Relaxed crystal structures

Zr2Au (I4/mmm), relaxed in PBE:
{"group": "I4/mmm", "cell": {"a": 3.309, "c": 11.682}, "sites": [["Zr", "4e", 0, 0, 0.3396], ["Au", "2a", 0, 0, 0]]}

Ti2Cu (I4/mmm), relaxed in PBE:
{"group": "I4/mmm", "cell": {"a": 2.938, "c": 10.754}, "sites": [["Ti", "4e", 0, 0, 0.3379], ["Cu", "2a", 0, 0, 0]]}

NbSi2 (I4/mmm), relaxed in PBE:
{"group": "I4/mmm", "cell": {"a": 3.283, "c": 8.258}, "sites": [["Si", "4e", 0, 0, 0.3315], ["Nb", "2a", 0, 0, 0]]}

Ti2Nb (I4/mmm), relaxed in PBE:
{"group": "I4/mmm", "cell": {"a": 3.342, "c": 9.397}, "sites": [["Ti", "4e", 0, 0, 0.3405], ["Nb", "2a", 0, 0, 0]]}

Sc2Ru (I4/mmm), relaxed in PBE:
{"group": "I4/mmm", "cell": {"a": 3.241, "c": 11.411}, "sites": [["Sc", "4e", 0, 0, 0.3665], ["Ru", "2a", 0, 0, 0]]}

Sc2Rh (I4/mmm), relaxed in PBE:
{"group": "I4/mmm", "cell": {"a": 3.182, "c": 11.948}, "sites": [["Sc", "4e", 0, 0, 0.3636], ["Rh", "2a", 0, 0, 0]]}

Ti2Co (I4/mmm), relaxed in PBE:
{"group": "I4/mmm", "cell": {"a": 2.995, "c": 9.601}, "sites": [["Ti", "4e", 0, 0, 0.3444], ["Co", "2a", 0, 0, 0]]}

Zr2Be (I4/mmm), relaxed in PBE:
{"group": "I4/mmm", "cell": {"a": 3.18, "c": 10.981}, "sites": [["Zr", "4e", 0, 0, 0.3513], ["Be", "2a", 0, 0, 0]]}

ScZr2 (I4/mmm), relaxed in PBE:
{"group": "I4/mmm", "cell": {"a": 3.154, "c": 14.146}, "sites": [["Zr", "4e", 0, 0, 0.3309], ["Sc", "2a", 0, 0, 0]]}
